Relaxed point defects in BaZnSi (P-6m2)

Each is one defect in a periodic cell, named by the atoms that it adds and removes. Nearby atoms may have rearranged, and its site needn't be the most stable one. Unless it was free, the lattice is the bulk crystal's, which may come from another functional.

One Ba vacancy (Ba17Si18Zn18), relaxed in PBEsol:
53
Lattice="0 0 9.6609 12.8699 0 0 -6.4349 11.1456 0" pbc="T T T"
Ba 4.19 0.009 0
Ba 8.68 0.009 0
Ba 2.103 3.624 0
Ba 10.767 3.624 0
Ba 6.435 3.715 0
Ba 0 7.43 0
Ba 4.348 7.513 0
Ba 8.522 7.513 0
Si 6.435 1.234 2.393
Zn 0 2.418 2.42
Zn 4.286 2.474 2.432
Zn 8.584 2.474 2.432
Si 0 4.945 2.389
Si 4.286 4.956 2.393
Si 8.583 4.956 2.393
Zn -2.147 6.191 2.378
Zn 2.147 6.191 2.378
Zn 6.435 6.197 2.432
Si -2.152 8.673 2.389
Si 2.152 8.673 2.389
Zn -4.341 9.937 2.42
Zn 0 9.909 2.378
Zn 4.341 9.937 2.42
Si 2.161 1.248 2.517
Si 10.709 1.248 2.517
Si 6.435 8.65 2.517
Ba 0 0 4.83
Ba -2.131 3.735 4.83
Ba 2.131 3.735 4.83
Ba 6.435 3.715 4.83
Ba -4.266 7.432 4.83
Ba 0 7.43 4.83
Ba 4.266 7.432 4.83
Ba -2.135 11.124 4.83
Ba 2.135 11.124 4.83
Si 2.161 1.248 7.144
Si 10.709 1.248 7.144
Si 6.435 8.65 7.144
Zn 0 2.418 7.241
Zn 4.286 2.474 7.229
Zn 8.584 2.474 7.229
Zn 6.435 6.197 7.229
Zn -4.341 9.937 7.241
Zn 4.341 9.937 7.241
Si 6.435 1.234 7.268
Si 0 4.945 7.272
Si 4.286 4.956 7.268
Si 8.583 4.956 7.268
Zn -2.147 6.191 7.283
Zn 2.147 6.191 7.283
Si -2.152 8.673 7.272
Si 2.152 8.673 7.272
Zn 0 9.909 7.283

One Zn vacancy (Ba18Si18Zn17), relaxed in PBEsol:
53
Lattice="0 0 9.6609 12.8699 0 0 -6.4349 11.1456 0" pbc="T T T"
Ba 0 0.068 0.094
Ba -2.086 3.681 0.094
Ba 2.086 3.681 0.094
Si 2.281 1.16 2.415
Si 6.435 1.216 2.415
Si 10.589 1.16 2.415
Zn 4.32 2.475 2.415
Zn 8.55 2.475 2.415
Si 4.294 4.956 2.415
Si 8.575 4.956 2.415
Si 0 5.111 2.415
Zn -2.158 6.219 2.415
Zn 2.158 6.219 2.415
Zn 6.435 6.192 2.415
Si -2.126 8.68 2.415
Si 2.126 8.68 2.415
Si 6.435 8.664 2.415
Zn -4.273 9.882 2.415
Zn 0 9.907 2.415
Zn 4.273 9.882 2.415
Ba 0 0.068 4.736
Ba -2.086 3.681 4.736
Ba 2.086 3.681 4.736
Ba 6.435 3.716 4.841
Ba 4.291 7.43 4.841
Ba 8.579 7.43 4.841
Ba 0 7.44 4.874
Ba -2.136 11.141 4.874
Ba 2.136 11.141 4.874
Si 2.127 1.249 7.246
Si 10.743 1.249 7.246
Si 6.435 1.256 7.246
Zn 0 2.477 7.246
Zn 4.265 2.492 7.246
Zn 8.605 2.492 7.246
Si 0 4.933 7.246
Si 4.276 4.946 7.246
Si 8.594 4.946 7.246
Zn -2.145 6.163 7.246
Zn 2.145 6.163 7.246
Zn 6.435 6.192 7.246
Si -2.16 8.66 7.246
Si 2.16 8.66 7.246
Si 6.435 8.685 7.246
Zn -4.316 9.922 7.246
Zn 0 9.907 7.246
Zn 4.316 9.922 7.246
Ba 0 7.44 9.617
Ba -2.136 11.141 9.617
Ba 2.136 11.141 9.617
Ba 6.435 3.716 9.651
Ba 4.291 7.43 9.651
Ba 8.579 7.43 9.651

One Si vacancy (Ba18Si17Zn18), relaxed in PBEsol:
53
Lattice="0 0 9.6609 12.8699 0 0 -6.4349 11.1456 0" pbc="T T T"
Ba 2.145 3.719 0.015
Ba -2.142 11.144 0.015
Ba 6.432 11.144 0.015
Si 6.475 1.204 2.415
Si 10.684 1.204 2.415
Zn 8.58 2.508 2.415
Zn -0.228 2.609 2.415
Zn 4.518 2.609 2.415
Si 0.009 5.006 2.415
Si 4.281 5.006 2.415
Si 8.58 4.954 2.415
Zn -2.172 6.176 2.415
Zn 2.145 6.22 2.415
Zn 6.462 6.176 2.415
Si -2.095 8.651 2.415
Si 2.145 8.669 2.415
Si 6.385 8.651 2.415
Zn -4.29 9.644 2.415
Zn 0.024 9.893 2.415
Zn 4.265 9.893 2.415
Ba 2.145 3.719 4.816
Ba -2.142 11.144 4.816
Ba 6.432 11.144 4.816
Ba 6.454 3.726 4.885
Ba 10.706 3.726 4.885
Ba 0.011 7.437 4.852
Ba 4.279 7.437 4.852
Ba 8.58 7.408 4.885
Ba 2.145 11.133 4.852
Si 2.145 1.238 7.246
Si 6.426 1.228 7.246
Si 10.734 1.228 7.246
Zn 0.007 2.473 7.246
Zn 4.283 2.473 7.246
Zn 8.58 2.457 7.246
Si 0.014 4.951 7.246
Si 4.276 4.951 7.246
Si 8.58 4.954 7.246
Zn -2.128 6.202 7.246
Zn 2.145 6.188 7.246
Zn 6.418 6.202 7.246
Si -2.141 8.682 7.246
Si 2.145 8.669 7.246
Si 6.431 8.682 7.246
Zn -4.29 9.915 7.246
Zn -0.003 9.909 7.246
Zn 4.293 9.909 7.246
Ba 6.454 3.726 9.607
Ba 10.706 3.726 9.607
Ba 0.011 7.437 9.64
Ba 4.279 7.437 9.64
Ba 8.58 7.408 9.607
Ba 2.145 11.133 9.64
